Relaxed structures from a DFT study of these cases:
- bulk tetragonal (P4mm) KNbO3; stress-free
- bulk cubic perovskite SrRuO3; stress-free
- a shorted capacitor of tetragonal (P4mm) KNbO3 (001) between RuO2-ended SrRuO3(001) electrodes; 17 cation planes thick, ending in KO, cubic perovskite SrRuO3 strained to fit the film, abrupt single-domain model

They can include metastable forms, forms that only their symmetry keeps from distorting, and reference structures, such as a clean host or a free molecule. Many lattices were held, and may come from another functional. Learned potentials proposed many of the starting structures, and made any amorphous part.

A periodic stack of film and electrode (9 K, 8 Nb, 36 O, 4 Ru and 3 Sr atoms), relaxed in r2SCAN+rVV10 with its third lattice vector free:
60
Lattice="3.9696 0 0 0 3.9696 0 0 0 47.6385" pbc="T T T"
O 1.985 0 1.942
O 0 1.985 1.942
Nb 1.985 1.985 2.042
O 1.985 1.985 3.941
K 0 0 4.007
O 1.985 0 5.962
O 0 1.985 5.962
Nb 1.985 1.985 6.069
K 0 0 8.029
O 1.985 1.985 7.968
O 1.985 0 9.989
O 0 1.985 9.989
Nb 1.985 1.985 10.097
O 1.985 1.985 11.995
K 0 0 12.057
O 1.985 0 14.013
O 0 1.985 14.013
Nb 1.985 1.985 14.122
O 1.985 1.985 16.02
K 0 0 16.082
O 1.985 0 18.04
O 0 1.985 18.04
Nb 1.985 1.985 18.148
O 1.985 1.985 20.046
K 0 0 20.106
O 1.985 0 22.066
O 0 1.985 22.066
Nb 1.985 1.985 22.174
K 0 0 24.134
O 1.985 1.985 24.072
O 1.985 0 26.089
O 0 1.985 26.089
Nb 1.985 1.985 26.197
O 1.985 1.985 28.096
K 0 0 28.161
O 1.985 0 30.115
O 0 1.985 30.115
Nb 1.985 1.985 30.21
O 1.985 1.985 32.108
K 0 0 32.205
Ru 1.985 1.985 34.082
O 1.985 0 34.189
O 0 1.985 34.189
Sr 0 0 36.004
O 1.985 1.985 36.069
O 1.985 0 38.003
O 0 1.985 38.003
Ru 1.985 1.985 37.99
Sr 0 0 39.91
O 1.985 1.985 39.905
O 1.985 0 41.791
O 0 1.985 41.791
Ru 1.985 1.985 41.822
O 1.985 1.985 43.716
Sr 0 0 43.808
O 1.985 0 45.563
O 0 1.985 45.563
Ru 1.985 1.985 45.716
K 0 0 47.617
O 1.985 1.985 47.593
